Relaxed point defects in Cu2HfI6 (Pc)

Each is one defect in a periodic cell, named by the atoms that it adds and removes. Nearby atoms may have rearranged, and its site needn't be the most stable one. Unless it was free, the lattice is the bulk crystal's, which may come from another functional.

One I vacancy (Cu12Hf6I35, charge +1), loosely relaxed in r2SCAN+rVV10:
53
Lattice="0 -11.1184 0 -9.682 0 7.8108 -12.2163 0 -7.7995" pbc="T T T"
I -13.582 -5.805 -6.228
Hf -12.657 -8.553 -5.702
I -11.095 -10.923 -5.426
I -7.49 -2.148 -4.582
I -7.366 -9.093 -4.548
I -14.708 -2.114 -4.544
I -14.913 -9.19 -4.4
Cu -13.285 -0.023 -4.062
I -11.023 -7.47 -3.728
Cu -12.647 -5.407 -3.742
I -11.125 -3.422 -3.495
I -14.754 -5.465 -2.325
I -7.426 -5.43 -2.317
Hf -6.203 -2.793 -2.14
Hf -13.502 -2.868 -2.046
I -19.558 -0.266 -1.56
I -12.444 -0.165 -1.599
I -5.085 -0.152 -1.603
I -8.683 -8.998 -0.674
I -15.853 -2.054 -0.654
I -8.528 -2.016 -0.676
I -16.079 -8.991 -0.611
I -0.966 -8.969 -0.592
I -1.233 -2.047 -0.632
Cu -14.651 -10.974 -0.004
Cu -7.268 -10.976 -0.021
Cu -21.646 -0.029 -0.013
Cu -13.779 -5.7 0.189
Cu -6.454 -5.719 0.202
I -19.482 -3.91 0.222
I -12.333 -7.759 0.345
I -4.966 -3.616 0.309
I -4.994 -7.767 0.402
I -12.251 -3.625 0.375
I -15.889 -5.691 1.604
I -8.607 -5.713 1.55
Hf -7.404 -8.355 1.755
Hf -14.698 -8.343 1.798
I -13.586 -10.983 2.304
I -6.266 -10.984 2.312
I -9.728 -9.148 3.227
I -9.847 -2.121 3.288
Cu -15.786 -0.145 3.869
Cu -8.412 -0.139 3.917
Cu -7.672 -5.404 4.073
I -13.464 -7.521 4.242
Cu -14.964 -5.411 4.153
I -6.152 -3.411 4.207
I -6.237 -7.545 4.267
I -13.492 -3.377 4.294
I -9.868 -5.457 5.34
Hf -8.489 -2.878 5.617
Cu -9.752 -4.318 7.718

One I vacancy (Cu12Hf6I35, charge -1), loosely relaxed in r2SCAN+rVV10:
53
Lattice="0 -11.1184 0 -9.682 0 7.8108 -12.2163 0 -7.7995" pbc="T T T"
I -13.571 -5.714 -6.196
Hf -12.335 -8.349 -5.98
I -11.174 -10.982 -5.455
I -14.748 -2.137 -4.651
I -14.693 -9.134 -4.565
I -7.455 -2.058 -4.616
I -7.307 -8.982 -4.527
Cu -13.379 -0.147 -3.911
Cu -12.711 -5.406 -3.567
I -11.199 -7.513 -3.503
I -11.173 -3.415 -3.406
I -7.267 -5.453 -2.588
I -14.867 -5.322 -2.244
Hf -6.183 -2.772 -2.183
Hf -13.615 -2.755 -2.111
I -19.703 -0.164 -1.622
I -5.056 -0.158 -1.639
I -12.411 -0.124 -1.567
I -15.953 -1.72 -0.835
I -8.651 -9.048 -0.697
I -8.56 -2.091 -0.704
I -1.258 -2.02 -0.745
I -1.331 -9.033 -0.638
I -15.9 -8.688 -0.475
Cu -7.251 -11.071 -0.098
Cu -21.847 -11.036 0.02
Cu -14.583 -10.797 0.031
Cu -6.477 -5.713 -0.034
Cu -21.123 -5.711 0.244
I -19.63 -3.603 0.314
I -5.018 -3.61 0.32
I -5 -7.735 0.412
I -12.614 -3.574 0.428
I -19.62 -7.715 0.481
I -12.246 -7.594 0.478
Cu -13.996 -5.736 1.155
I -8.576 -5.728 1.462
Hf -7.395 -8.37 1.74
Hf -14.538 -8.197 1.999
I -13.489 -11.003 2.321
I -6.267 -11.02 2.263
I -9.724 -9.147 3.196
I -9.877 -2.179 3.189
Cu -14.969 -5.858 3.267
Cu -8.469 -0.186 3.834
Cu -15.7 -0.051 3.783
Cu -7.683 -5.439 4.018
I -6.216 -7.557 4.231
I -13.582 -3.578 4.277
I -6.207 -3.409 4.274
I -13.37 -7.653 4.512
I -9.796 -5.451 5.445
Hf -8.599 -2.807 5.631

One I vacancy (Cu12Hf6I35, atomic moments summing to 0.6 μB), loosely relaxed in r2SCAN+rVV10:
53
Lattice="0 -11.1184 0 -9.682 0 7.8108 -12.2163 0 -7.7995" pbc="T T T"
I -13.559 -5.702 -6.202
Hf -12.338 -8.333 -5.979
I -11.198 -10.975 -5.472
I -14.783 -2.115 -4.679
I -14.687 -9.107 -4.551
I -7.496 -1.939 -4.574
I -7.294 -8.907 -4.505
Cu -13.399 -0.14 -3.93
Cu -12.72 -5.402 -3.576
I -11.194 -7.5 -3.498
I -11.194 -3.401 -3.414
I -7.304 -5.432 -2.603
I -14.893 -5.308 -2.281
Hf -13.654 -2.761 -2.178
Hf -6.255 -2.726 -2.133
I -5.015 -0.168 -1.659
I -19.702 -0.168 -1.633
I -12.44 -0.13 -1.576
I -1.273 -2.038 -0.758
I -15.979 -1.721 -0.842
I -8.641 -9.107 -0.689
I -8.611 -2.12 -0.688
I -1.336 -9.033 -0.63
I -15.888 -8.64 -0.451
Cu -7.198 -0.039 -0.169
Cu -21.858 -11.056 -0.013
Cu -14.631 -10.794 -0.008
Cu -6.483 -5.713 -0.038
Cu -21.107 -5.711 0.241
I -19.62 -3.6 0.315
I -5.019 -3.608 0.29
I -5.004 -7.729 0.393
I -12.628 -3.573 0.407
I -19.617 -7.725 0.475
I -12.247 -7.584 0.528
Cu -13.768 -5.725 1.344
I -8.581 -5.727 1.447
Hf -7.388 -8.361 1.754
Hf -14.514 -8.358 2.013
I -6.277 -11.03 2.236
I -13.495 -11.023 2.282
I -9.71 -9.165 3.207
I -9.901 -2.198 3.184
Cu -14.868 -5.857 3.536
Cu -15.668 -11.071 3.755
Cu -8.469 -0.231 3.829
Cu -7.683 -5.467 4.01
I -6.201 -7.569 4.232
I -13.637 -3.575 4.218
I -6.225 -3.419 4.242
I -13.323 -7.657 4.48
I -9.789 -5.465 5.444
Hf -8.6 -2.814 5.633

One I vacancy (Cu12Hf6I35, charge +1), loosely relaxed in HSE06:
53
Lattice="0 -11.1184 0 -9.682 0 7.8108 -12.2163 0 -7.7995" pbc="T T T"
Hf -12.473 -8.454 -6.353
I -13.651 -5.818 -6.407
I -11.194 -10.857 -5.505
I -7.328 -9.088 -4.568
I -7.503 -2.17 -4.534
I -14.751 -2.088 -4.512
I -14.279 -8.886 -4.32
Cu -13.379 -4.459 -4.269
Cu -13.282 -0.145 -3.857
I -11.181 -3.586 -3.361
I -14.805 -5.356 -2.299
I -7.43 -5.426 -2.315
Hf -6.221 -2.803 -2.103
Hf -13.516 -2.766 -1.932
I -19.674 -0.194 -1.595
I -5.089 -0.184 -1.584
I -12.274 -0.203 -1.523
I -1.432 -9.158 -0.833
I -8.642 -8.968 -0.666
I -8.558 -2.053 -0.68
I -1.245 -2.122 -0.674
I -15.97 -8.987 -0.631
I -15.879 -2.005 -0.639
Cu -14.521 -11.011 -0.065
Cu -7.282 -11.018 -0.044
Cu -21.104 -5.647 0.085
Cu -13.782 -5.655 0.176
Cu -6.445 -5.719 0.183
I -4.998 -3.588 0.347
I -12.327 -7.721 0.36
I -19.62 -3.579 0.372
I -4.993 -7.781 0.455
I -12.329 -3.541 0.464
I -19.639 -7.606 0.815
I -8.597 -5.757 1.57
I -15.921 -5.717 1.578
Hf -7.393 -8.375 1.787
Hf -14.68 -8.322 1.791
I -6.25 -10.994 2.299
I -13.574 -10.937 2.32
I -9.747 -9.155 3.167
I -9.844 -2.194 3.272
Cu -8.437 -0.164 3.833
Cu -15.781 -0.155 3.885
Cu -7.635 -5.495 4.068
Cu -14.977 -5.423 4.101
I -13.451 -7.513 4.213
I -6.202 -7.623 4.276
I -13.521 -3.373 4.334
I -6.199 -3.426 4.344
I -9.803 -5.459 5.427
Hf -8.574 -2.837 5.679
Cu -9.626 -0.001 7.735

One I vacancy (Cu12Hf6I35, atomic moments summing to 0.7 μB), relaxed in HSE06:
53
Lattice="0 -11.1184 0 -9.682 0 7.8108 -12.2163 0 -7.7995" pbc="T T T"
I -13.71 -5.856 -6.456
Hf -12.438 -8.518 -6.197
I -11.045 -10.951 -5.449
I -7.313 -9.052 -4.532
I -14.725 -2.063 -4.487
I -7.495 -2.143 -4.522
Cu -13.419 -4.423 -4.407
I -14.366 -8.932 -4.218
Cu -13.166 -0.096 -3.965
I -11.198 -3.719 -3.339
I -7.415 -5.434 -2.359
I -14.797 -5.385 -2.345
Hf -6.227 -2.797 -2.096
Hf -13.504 -2.829 -1.954
I -19.676 -0.158 -1.577
I -5.077 -0.199 -1.584
I -12.278 -0.263 -1.535
I -1.42 -9.053 -0.83
I -8.648 -9.002 -0.655
I -8.585 -2.088 -0.692
I -16.007 -9.054 -0.59
I -15.873 -2.071 -0.644
I -1.263 -2.067 -0.625
Cu -14.509 -11.079 -0.106
Cu -7.276 -11.073 -0.075
Cu -6.453 -5.74 0.134
Cu -21.114 -5.571 0.134
Cu -13.771 -5.633 0.094
I -12.361 -7.746 0.31
I -5.023 -3.591 0.346
I -5.015 -7.8 0.446
I -19.621 -3.504 0.422
I -12.299 -3.565 0.481
I -19.631 -7.549 0.856
I -15.917 -5.723 1.519
I -8.601 -5.747 1.545
Hf -7.407 -8.366 1.806
Hf -14.691 -8.327 1.789
I -6.286 -10.998 2.295
I -13.573 -10.942 2.303
I -9.772 -9.101 3.171
I -9.854 -2.136 3.321
Cu -15.765 -0.125 3.88
Cu -8.44 -0.088 3.857
Cu -7.627 -5.501 4.018
Cu -14.976 -5.45 4.023
I -13.419 -7.508 4.175
I -6.199 -7.626 4.27
I -13.532 -3.384 4.349
I -6.226 -3.405 4.389
I -9.771 -5.419 5.443
Hf -8.609 -2.79 5.766
Cu -9.629 -11.035 7.767

One I vacancy (Cu12Hf6I35, charge -1), relaxed in HSE06:
53
Lattice="0 -11.1184 0 -9.682 0 7.8108 -12.2163 0 -7.7995" pbc="T T T"
Cu -11.576 -5.529 -7.362
Hf -12.49 -8.101 -5.912
I -11.194 -10.67 -5.381
I -7.339 -9.072 -4.581
I -7.492 -2.158 -4.555
I -14.728 -9.133 -4.514
I -14.666 -2.219 -4.526
Cu -12.266 -6.265 -4.083
Cu -13.345 -0.133 -3.911
I -11.144 -3.867 -3.437
I -14.552 -5.583 -2.467
I -7.424 -5.397 -2.359
Hf -13.44 -3.025 -2.122
Hf -6.229 -2.772 -2.125
I -12.352 -0.362 -1.553
I -5.1 -0.163 -1.586
I -19.679 -0.062 -1.546
I -8.686 -8.925 -0.675
I -1.336 -8.817 -0.707
I -15.779 -2.196 -0.662
I -8.585 -2.013 -0.736
I -1.27 -1.861 -0.71
I -16.01 -9.078 -0.629
Cu -7.32 -10.98 -0.057
Cu -14.592 -11.106 -0.028
Cu -21.846 -10.84 0.008
Cu -13.752 -5.762 0.038
Cu -6.487 -5.672 0.172
I -12.345 -7.863 0.303
I -5.041 -3.533 0.337
I -5.047 -7.734 0.389
I -12.247 -3.695 0.403
I -19.708 -3.435 0.404
I -19.671 -7.467 0.764
I -1.738 -5.647 1.303
I -15.872 -5.761 1.514
I -8.632 -5.67 1.564
Hf -14.692 -8.382 1.739
Hf -7.418 -8.284 1.77
I -13.585 -10.978 2.33
I -6.317 -10.9 2.303
I -9.76 -9.025 3.185
I -9.854 -2.069 3.266
Cu -15.791 -0.126 3.878
Cu -8.49 -0.034 3.922
Cu -14.961 -5.42 4.057
Cu -7.672 -5.317 4.106
I -13.446 -7.518 4.151
I -6.215 -7.468 4.209
I -13.517 -3.358 4.348
I -6.219 -3.267 4.376
I -9.787 -5.285 5.516
Hf -8.623 -2.674 5.732
